Relaxed point defects in IrSbS (Pca21)

Each is one defect in a periodic cell, named by the atoms that it adds and removes. Nearby atoms may have rearranged, and its site needn't be the most stable one. Unless it was free, the lattice is the bulk crystal's, which may come from another functional.

One S vacancy (Ir16S15Sb16, charge +2), loosely relaxed in r2SCAN:
47
Lattice="6.0786 -6.0663 6.0787 -6.0786 -6.0663 6.0787 6.0786 -6.0663 -6.0787" pbc="T T T"
Ir 5.938 -7.566 -2.977
Sb 2.32 -8.285 -2.321
S 2.314 -11.364 -0.693
S 8.397 -11.38 -0.736
S 5.336 -6.869 -0.727
S 2.322 -5.311 -0.733
Ir 6.154 -10.708 0.01
Ir 3.098 -7.491 0.007
Ir 0.056 -4.634 -0.014
Sb 3.786 -9.901 0.737
Sb 9.854 -9.905 0.665
Sb 0.732 -8.319 0.676
Sb 6.815 -8.284 0.704
Sb 3.748 -3.841 0.696
Sb 0.709 -2.183 0.74
S 3.711 -12.879 2.33
S 9.839 -12.903 2.295
S 6.807 -11.362 2.293
S 3.753 -6.822 2.302
S 0.734 -5.313 2.28
Ir 9.103 -10.711 3.019
Ir -0.042 -7.516 3.021
Ir 6.017 -7.475 3.017
Ir 2.981 -4.649 3.03
Ir 6.022 -13.548 3.053
Ir 3.083 -10.686 3.101
Sb 2.273 -14.364 3.76
Sb 5.41 -9.872 3.754
Sb -0.808 -9.816 3.818
Sb 2.341 -8.286 3.754
Sb -0.726 -3.913 3.761
S 2.343 -11.381 5.335
S 5.343 -6.816 5.322
S 5.368 -12.886 5.352
S -0.724 -6.823 5.359
Ir 6.109 -16.781 5.96
Ir 0.069 -10.709 6.021
Ir 3.092 -13.551 6.075
Ir -2.991 -7.479 6.083
Ir 3.094 -7.478 6.076
Sb 3.766 -9.899 6.776
Sb 0.733 -8.276 6.788
S 3.761 -12.884 8.371
S 0.725 -11.352 8.369
Ir 2.986 -10.703 9.103
Sb 2.319 -14.323 9.82
Sb -0.763 -9.881 9.776

One S vacancy (Ir16S15Sb16, charge -1, atomic moments summing to 0.8 μB), loosely relaxed in r2SCAN:
47
Lattice="6.0786 -6.0663 6.0787 -6.0786 -6.0663 6.0787 6.0786 -6.0663 -6.0787" pbc="T T T"
Ir 5.944 -7.506 -2.979
S 2.302 -11.361 -0.699
S 8.373 -11.356 -0.73
S 5.347 -6.826 -0.719
S 2.324 -5.288 -0.741
Ir 6.113 -10.715 0.01
Ir 3.084 -7.479 0.002
Ir 0.046 -4.606 0.002
Sb 3.75 -9.893 0.73
Sb 9.826 -9.895 0.705
Sb 0.716 -8.288 0.711
Sb 6.798 -8.287 0.71
Sb 3.782 -3.826 0.661
Sb 0.704 -2.144 0.759
S 3.731 -12.857 2.317
S 9.83 -12.88 2.321
S 6.789 -11.346 2.328
S -2.316 -6.827 2.32
S 3.745 -6.802 2.309
S 0.719 -5.273 2.288
Ir 6.01 -13.539 3.041
Ir 9.065 -10.72 3.025
Ir -0.05 -7.484 3.025
Ir 6.025 -7.474 3.035
Ir 2.973 -4.615 3.013
Ir 3.007 -10.65 3.096
Sb -0.459 -10.133 3.481
Sb 2.264 -14.315 3.743
Sb 8.382 -14.348 3.753
Sb 5.369 -9.879 3.754
Sb -3.735 -8.302 3.755
Sb 2.3 -8.251 3.764
Sb -0.738 -3.858 3.763
S -0.733 -6.844 5.326
S 5.338 -6.797 5.338
S 5.354 -12.868 5.357
S 2.326 -11.358 5.358
Ir 6.081 -16.743 6.022
Ir 3.083 -13.545 6.079
Ir 0.069 -10.714 6.059
Ir -2.993 -7.472 6.084
Ir 3.078 -7.467 6.09
Sb 3.759 -9.887 6.807
Sb 0.706 -8.289 6.774
S 0.699 -11.347 8.396
Ir 2.976 -10.711 9.134
Sb -0.759 -9.88 9.798

One S vacancy (Ir36S35Sb36), relaxed in r2SCAN:
107
Lattice="6.0786 -12.1327 0 0 -6.0663 12.1573 -12.1573 0 -6.0787" pbc="T T T"
S -8.384 -6.845 -3.775
S -5.371 -5.311 -3.775
S -8.433 -0.753 -3.762
Ir -6.117 -7.527 -3.056
Ir -3.048 -10.684 -2.982
Ir -9.177 -4.642 -3.039
Ir -6.143 -1.423 -3.038
Sb -6.565 -10.184 -2.559
Sb -0.703 -9.897 -2.324
Sb -3.761 -8.283 -2.317
Sb -6.805 -3.854 -2.332
Sb -9.868 -2.212 -2.323
Sb -3.774 -2.225 -2.339
S -6.795 -6.871 -0.761
S -6.813 -12.931 -0.714
S -0.724 -12.913 -0.733
S -3.743 -11.383 -0.73
S 2.306 -11.371 -0.743
S -0.717 -6.827 -0.732
S -9.831 -5.31 -0.737
S -3.755 -5.305 -0.736
Ir -2.977 -13.568 0.006
Ir -5.995 -10.744 -0.015
Ir 0.048 -10.712 -0.002
Ir -9.05 -7.503 -0.009
Ir -2.98 -7.49 0.009
Ir 3.094 -7.486 -0.004
Ir -6.017 -4.659 -0.007
Ir 0.061 -4.623 0.004
Ir -2.991 -1.429 -0.012
Sb -5.342 -14.356 0.723
Sb -8.358 -9.926 0.664
Sb -2.317 -9.917 0.719
Sb 3.759 -9.913 0.691
Sb -5.358 -8.307 0.694
Sb 0.73 -8.282 0.711
Sb -8.387 -3.865 0.707
Sb -2.314 -3.847 0.702
Sb -5.355 -2.23 0.706
Sb 0.707 -2.164 0.744
S -2.323 -12.906 2.31
S 3.75 -12.907 2.294
S -5.361 -11.373 2.311
S 0.714 -11.37 2.298
S -8.4 -6.84 2.302
S -2.315 -6.834 2.31
S -11.442 -5.309 2.3
S -5.36 -5.307 2.302
S 0.73 -5.298 2.297
Ir -0.063 -13.562 3.034
Ir -3.094 -10.714 3.045
Ir 2.999 -10.74 3.011
Ir -6.135 -7.497 3.032
Ir -0.038 -7.492 3.043
Ir -9.179 -4.646 3.038
Ir -3.096 -4.637 3.034
Ir -6.134 -13.559 3.05
Ir 5.958 -13.567 3.104
Sb 2.306 -14.352 3.744
Sb -6.806 -9.918 3.745
Sb -0.718 -9.913 3.745
Sb -9.844 -8.289 3.748
Sb -3.765 -8.29 3.744
Sb 2.359 -8.321 3.738
Sb -6.808 -3.854 3.749
Sb -3.762 -14.357 3.757
Sb -0.722 -3.873 3.753
S -0.722 -12.902 5.336
S -3.758 -11.37 5.349
S 2.334 -11.37 5.323
S -6.805 -6.84 5.34
S -0.713 -6.844 5.345
S -3.76 -5.304 5.34
S -6.796 -12.901 5.351
S -9.849 -5.299 5.371
Ir -6.058 -16.772 5.999
Ir -2.981 -13.563 6.083
Ir 3.092 -13.562 6.079
Ir -6.025 -10.709 6.08
Ir 0.062 -10.712 6.071
Ir -9.073 -7.483 6.086
Ir -2.983 -7.495 6.075
Ir -6.027 -4.645 6.077
Ir 0.062 -4.642 6.085
Sb -2.316 -15.981 6.811
Sb 3.757 -15.987 6.782
Sb -5.348 -14.381 6.784
Sb 0.72 -14.347 6.778
Sb -8.398 -9.909 6.789
Sb -2.309 -9.919 6.785
Sb -5.356 -8.284 6.787
Sb 0.742 -8.292 6.783
S 0.706 -17.434 8.372
S -2.323 -12.895 8.385
S 3.755 -12.897 8.38
S 0.719 -11.367 8.371
S -2.33 -6.839 8.378
Ir 2.967 -16.778 9.116
Ir -0.065 -13.549 9.109
Ir -3.098 -10.71 9.113
Ir 2.986 -10.706 9.095
Ir -0.06 -7.496 9.111
Sb 5.332 -15.973 9.792
Sb 2.311 -14.342 9.823
Sb -0.725 -9.915 9.826
S 2.322 -11.354 11.416
S -0.738 -6.832 11.398

One S vacancy (Ir36S35Sb36, charge +1, atomic moments summing to 0.6 μB), relaxed in r2SCAN:
107
Lattice="6.0786 -12.1327 0 0 -6.0663 12.1573 -12.1573 0 -6.0787" pbc="T T T"
S -8.391 -6.843 -3.772
S -5.37 -5.31 -3.774
S -8.441 -0.757 -3.754
Ir -3.015 -10.692 -2.97
Ir -6.122 -7.523 -3.048
Ir -9.178 -4.649 -3.034
Ir -6.148 -1.427 -3.03
Sb -6.731 -9.999 -2.407
Sb -0.681 -9.891 -2.316
Sb -3.745 -8.285 -2.316
Sb -6.808 -3.857 -2.324
Sb -9.873 -2.23 -2.312
Sb -3.777 -2.227 -2.334
S -6.822 -12.952 -0.714
S -0.727 -12.916 -0.727
S -3.734 -11.388 -0.731
S 2.302 -11.376 -0.74
S -6.795 -6.858 -0.743
S -0.72 -6.824 -0.727
S -9.833 -5.314 -0.727
S -3.757 -5.305 -0.733
Ir -2.981 -13.571 0.012
Ir -6.003 -10.745 -0.03
Ir 0.049 -10.715 0.004
Ir -9.054 -7.504 -0.001
Ir -2.98 -7.491 0.011
Ir 3.093 -7.488 0
Ir -6.016 -4.659 0.002
Ir 0.057 -4.626 0.005
Ir -2.992 -1.427 -0.007
Sb -5.343 -14.361 0.73
Sb -8.375 -9.928 0.689
Sb -2.315 -9.915 0.723
Sb 3.761 -9.918 0.678
Sb -5.352 -8.302 0.704
Sb 0.726 -8.281 0.713
Sb -8.387 -3.866 0.715
Sb -2.317 -3.849 0.705
Sb -5.355 -2.229 0.711
Sb 0.706 -2.173 0.75
S -2.324 -12.908 2.312
S 3.755 -12.915 2.296
S -5.365 -11.373 2.306
S 0.715 -11.37 2.302
S -8.403 -6.842 2.309
S -2.322 -6.838 2.313
S -11.445 -5.312 2.307
S -5.362 -5.309 2.308
S 0.729 -5.305 2.296
Ir -0.062 -13.561 3.039
Ir -3.099 -10.718 3.044
Ir 3.002 -10.729 3.017
Ir -6.139 -7.501 3.038
Ir -0.051 -7.494 3.045
Ir -9.181 -4.647 3.043
Ir -3.101 -4.641 3.037
Ir -6.136 -13.558 3.054
Ir 5.943 -13.618 3.116
Sb 2.334 -8.303 3.744
Sb -3.762 -14.358 3.761
Sb 2.303 -14.356 3.752
Sb -6.809 -9.92 3.752
Sb -0.725 -9.916 3.751
Sb -9.849 -8.291 3.755
Sb -3.769 -8.294 3.751
Sb -6.809 -3.854 3.752
Sb -0.726 -3.908 3.764
S -0.725 -12.904 5.341
S -3.76 -11.373 5.349
S 2.326 -11.373 5.333
S -6.808 -6.842 5.345
S -3.763 -5.309 5.343
S -6.799 -12.901 5.357
S -0.719 -6.849 5.352
S -9.849 -5.301 5.378
Ir -6.055 -16.78 5.975
Ir -2.982 -13.563 6.088
Ir 3.089 -13.564 6.084
Ir -6.026 -10.713 6.083
Ir 0.059 -10.715 6.076
Ir -9.075 -7.485 6.092
Ir -2.986 -7.497 6.081
Ir -6.027 -4.647 6.08
Ir 0.062 -4.647 6.096
Sb -2.31 -15.98 6.817
Sb 3.75 -15.991 6.785
Sb -5.348 -14.384 6.777
Sb 0.716 -14.348 6.782
Sb -8.397 -9.912 6.796
Sb -2.314 -9.921 6.789
Sb -5.359 -8.286 6.792
Sb 0.735 -8.295 6.791
S 0.705 -17.44 8.375
S -2.324 -12.892 8.386
S 3.754 -12.9 8.386
S 0.716 -11.367 8.378
S -2.334 -6.842 8.382
Ir 2.96 -16.78 9.119
Ir -0.066 -13.547 9.113
Ir -3.103 -10.713 9.117
Ir 2.983 -10.712 9.109
Ir -0.064 -7.497 9.118
Sb 5.321 -15.968 9.78
Sb 2.309 -14.34 9.827
Sb -0.73 -9.917 9.829
S 2.32 -11.356 11.422
S -0.742 -6.834 11.398
